Relaxed surfaces of LaYO2F2 (R3m)

Miller indices refer to the conventional cell with roughly a = 3.9 Å, c = 19.6 Å. A slab's termination, or an adsorbate's site, needn't be the most stable one. Unless it was free, the lattice is the bulk crystal's, which may come from another functional.

A (0001) slab (4 F, 2 La, 4 O and 2 Y atoms), relaxed in r2SCAN with the first 6 atoms held:
12
Lattice="3.9328 0 0 -1.9664 3.4059 0 0 0 27.2166" pbc="T T F"
O 1.966 1.135 11.049
La 0 2.271 11.72
F 0 0 12.895
F 0 2.271 14.322
Y 0 0 15.293
O 1.966 1.135 15.813
F 0 0 7.828
Y 1.966 1.135 8.818
O 0 2.271 9.337
O 0 0 17.52
La 1.966 1.135 18.205
F 0 2.271 19.326

A (11-20) slab (12 F, 6 La, 12 O and 6 Y atoms), relaxed in r2SCAN:
36
Lattice="6.8118 0 0 2.2706 6.5019 0 0 0 25.472" pbc="T T F"
F 4.549 5.921 7.736
F 4.392 0.925 7.803
La 6.88 4.557 7.819
O 2.256 3.904 7.854
O 6.907 2.311 7.986
Y 2.255 1.713 8.17
Y 5.656 1.77 9.738
O 5.689 4.055 9.718
La 3.414 4.724 9.682
F 7.914 5.866 9.665
F 1.134 0.756 9.892
O 3.404 2.296 9.918
O 6.806 2.327 11.739
O 2.271 4.078 11.747
F 4.564 5.88 11.745
F 4.574 0.788 11.764
Y 2.263 1.808 11.841
La 6.816 4.733 11.757
Y 5.669 1.808 13.631
F 1.168 0.788 13.708
O 3.401 2.327 13.733
O 5.677 4.078 13.725
La 3.41 4.733 13.715
F 7.97 5.88 13.727
F 4.539 0.756 15.58
O 6.81 2.296 15.554
Y 2.25 1.77 15.734
O 2.283 4.055 15.754
La 6.82 4.724 15.79
F 4.508 5.866 15.807
Y 5.661 1.713 17.302
O 3.502 2.311 17.486
O 5.662 3.904 17.618
F 0.986 0.925 17.669
La 3.474 4.557 17.653
F 7.955 5.921 17.736

A (01-12) slab (10 F, 5 La, 10 O and 5 Y atoms), relaxed in r2SCAN with the first 10 atoms held:
30
Lattice="3.9328 0 0 0 6.887 0 0 0 30.1539" pbc="T T F"
O 0 2.307 12.68
F 1.966 5.771 12.688
O 0 6.805 14.251
F 1.966 3.675 14.361
La 0 2.192 15.045
Y 1.966 5.94 15.151
O 1.966 1.184 15.896
F 0 4.649 15.903
O 1.966 5.682 17.466
F 0 2.553 17.576
F 1.966 5.931 7.814
O 0 2.152 8.035
La 0 4.393 8.568
Y 1.966 1.272 8.811
O 1.966 3.497 9.476
F 0 6.799 9.537
O 1.966 1.051 11.049
F 0 4.766 11.113
La 1.966 3.337 11.832
Y 0 0.174 11.941
La 1.966 1.054 18.295
Y 0 4.838 18.328
F 1.966 3.503 19.083
O 0 0.063 19.16
O 0 4.538 20.563
F 1.966 1.391 20.829
Y 1.966 3.694 21.381
La 0 6.741 21.578
F 0 2.517 22.342
O 1.966 5.689 22.255

A (01-18) slab (12 F, 6 La, 12 O and 6 Y atoms), relaxed in r2SCAN with the first 18 atoms held:
36
Lattice="3.9328 0 0 0 11.1698 0 0 0 27.8058" pbc="T T F"
O 0 6.965 11.785
La 1.966 11.137 11.761
F 0 4.251 11.894
O 0 9.823 11.876
Y 1.966 5.739 12.023
F 0 1.574 12.056
La 0 8.367 13.744
O 1.966 4.196 13.768
F 1.966 1.481 13.877
O 1.966 7.053 13.859
Y 0 2.97 14.006
F 1.966 9.974 14.038
La 1.966 5.598 15.726
O 0 1.426 15.75
O 0 4.284 15.841
F 0 9.882 15.859
Y 1.966 0.2 15.988
F 0 7.205 16.021
O 0 1.186 8.027
F 0 9.617 7.971
Y 1.966 0.05 8.246
La 0 2.745 9.756
F 1.966 7.159 9.879
O 1.966 9.787 9.866
O 1.966 1.463 9.956
F 1.966 4.294 9.971
Y 0 8.498 10.074
O 1.966 9.856 17.638
La 0 2.776 17.73
O 1.966 1.427 17.841
Y 0 8.676 17.838
F 1.966 4.27 17.941
F 1.966 7.251 17.902
La 1.966 11.06 19.636
O 0 9.775 19.683
F 0 1.501 19.962
